Relaxed structures: I4/mcm KInTe2(100) on P-3m1 BaMg2P2(0001)

1 cell of KInTe2(100) on 4 of BaMg2P2(0001), with [001] along [1-100]; the film is strained by +2.7% and +0.9% in the plane and −1.1% along its normal. The learned potential PET-MAD placed the film on the substrate, for up to three pairs of terminations. DFT then relaxed up to 6 Å on each side of the interface, with the rest of the substrate held and the rest of the film rigid, and the same atoms of each slab alone.

The interface (12 Ba, 12 In, 12 K, 24 Mg, 24 P and 24 Te atoms), relaxed in r2SCAN+rVV10:
108
Lattice="0 7.5345 0 -8.7 0 0 0 0 61.44" pbc="T T F"
Mg -6.531 1.257 6.818
Mg -2.181 1.257 6.818
Mg -4.356 5.025 6.818
Mg -0.006 5.025 6.818
P -4.354 2.511 7.37
P -0.004 2.511 7.37
P -6.529 6.279 7.37
P -2.179 6.279 7.37
Ba -8.699 0.003 9.551
Ba -4.349 0.003 9.551
Ba -6.524 3.77 9.551
Ba -2.174 3.77 9.551
P -6.525 1.256 11.636
P -2.175 1.256 11.636
P -4.35 5.023 11.636
P 0 5.023 11.636
Mg -4.35 2.511 12.395
Mg 0 2.511 12.395
Mg -6.525 6.279 12.395
Mg -2.175 6.279 12.395
Mg -6.525 1.256 14.252
Mg -2.175 1.256 14.252
Mg -4.35 5.023 14.252
Mg 0 5.023 14.252
P -4.35 2.511 15.011
P 0 2.511 15.011
P -6.525 6.279 15.011
P -2.175 6.279 15.011
Ba -4.35 0 17.113
Ba 0 0 17.113
Ba -6.525 3.767 17.113
Ba -2.175 3.767 17.113
P -6.525 1.256 19.214
P -2.175 1.256 19.214
P -4.35 5.023 19.214
P 0 5.023 19.214
Mg -4.35 2.511 19.973
Mg 0 2.511 19.973
Mg -6.525 6.279 19.973
Mg -2.175 6.279 19.973
Mg -6.525 1.256 21.831
Mg -2.175 1.256 21.831
Mg -4.35 5.023 21.831
Mg 0 5.023 21.831
P -4.35 2.511 22.59
P 0 2.511 22.59
P -6.525 6.279 22.59
P -2.175 6.279 22.59
Ba -8.693 0.014 24.701
Ba -2.161 3.747 24.691
Ba -6.532 3.781 24.701
Ba -4.363 7.514 24.691
P -6.519 1.267 26.797
P -0.004 5.034 26.798
P -2.183 1.238 26.908
P -4.341 5.005 26.907
Mg -4.363 2.493 27.391
Mg -2.161 6.26 27.391
Mg -8.671 2.529 27.503
Mg -6.552 6.296 27.502
Te -0.505 2.765 30.338
Te -6.007 6.533 30.336
In -7.634 0.855 31.727
In -7.577 4.622 31.726
K -3.231 0.846 31.799
K -3.28 4.616 31.799
Te -6.046 2.717 33.202
Te -0.464 6.484 33.204
Te -1.732 2.733 34.522
Te -4.778 6.494 34.522
K -7.604 0.846 36.005
In -3.256 0.846 36
K -7.604 4.613 36.009
In -3.253 4.614 36.013
Te -4.766 2.726 37.505
Te -1.743 6.506 37.505
Te -0.417 2.723 38.771
Te -6.092 6.504 38.771
In -7.603 0.846 40.276
K -3.254 0.846 40.272
In -7.607 4.613 40.263
K -3.255 4.613 40.268
Te -6.093 2.739 41.768
Te -0.416 6.493 41.768
Te -1.742 2.737 43.034
Te -4.767 6.49 43.034
K -7.604 0.846 44.531
In -3.256 0.846 44.526
K -7.604 4.613 44.535
In -3.253 4.614 44.539
Te -4.766 2.726 46.031
Te -1.743 6.506 46.031
Te -0.417 2.723 47.297
Te -6.092 6.504 47.297
In -7.603 0.846 48.802
K -3.254 0.846 48.798
In -7.607 4.613 48.789
K -3.255 4.613 48.794
Te -6.074 2.736 50.266
Te -0.439 6.497 50.27
Te -1.734 2.73 51.683
Te -4.775 6.5 51.685
K -7.602 0.855 52.905
K -7.609 4.618 52.904
In -3.255 0.848 53.185
In -3.254 4.616 53.185
Te -4.843 2.735 54.584
Te -1.665 6.501 54.583

The strained slab of I4/mcm KInTe2(100) alone (12 In, 12 K and 24 Te atoms), relaxed in r2SCAN+rVV10:
48
Lattice="0 7.5345 0 -8.7 0 0 0 0 38.4" pbc="T T F"
Te -0.455 2.721 7.02
Te -6.049 6.489 7.021
In -7.602 0.838 8.435
In -7.602 4.605 8.434
K -3.253 0.837 8.664
K -3.251 4.605 8.664
Te -6.074 2.721 9.946
Te -0.429 6.488 9.946
Te -1.724 2.722 11.332
Te -4.779 6.482 11.332
K -7.601 0.835 12.804
In -3.253 0.835 12.799
K -7.601 4.602 12.808
In -3.25 4.603 12.812
Te -4.763 2.715 14.304
Te -1.74 6.495 14.304
Te -0.414 2.712 15.57
Te -6.089 6.494 15.57
In -7.6 0.835 17.075
K -3.251 0.835 17.071
In -7.604 4.603 17.062
K -3.252 4.602 17.067
Te -6.09 2.728 18.567
Te -0.413 6.482 18.567
Te -1.739 2.726 19.833
Te -4.764 6.479 19.833
K -7.601 0.835 21.33
In -3.253 0.835 21.325
K -7.601 4.602 21.334
In -3.25 4.603 21.338
Te -4.763 2.715 22.83
Te -1.74 6.495 22.83
Te -0.414 2.712 24.096
Te -6.089 6.494 24.096
In -7.6 0.835 25.601
K -3.251 0.835 25.597
In -7.604 4.603 25.588
K -3.252 4.602 25.593
Te -6.071 2.725 27.065
Te -0.436 6.486 27.069
Te -1.732 2.72 28.482
Te -4.772 6.489 28.484
K -7.599 0.845 29.704
K -7.606 4.607 29.703
In -3.252 0.837 29.984
In -3.251 4.605 29.984
Te -4.84 2.724 31.383
Te -1.662 6.491 31.382
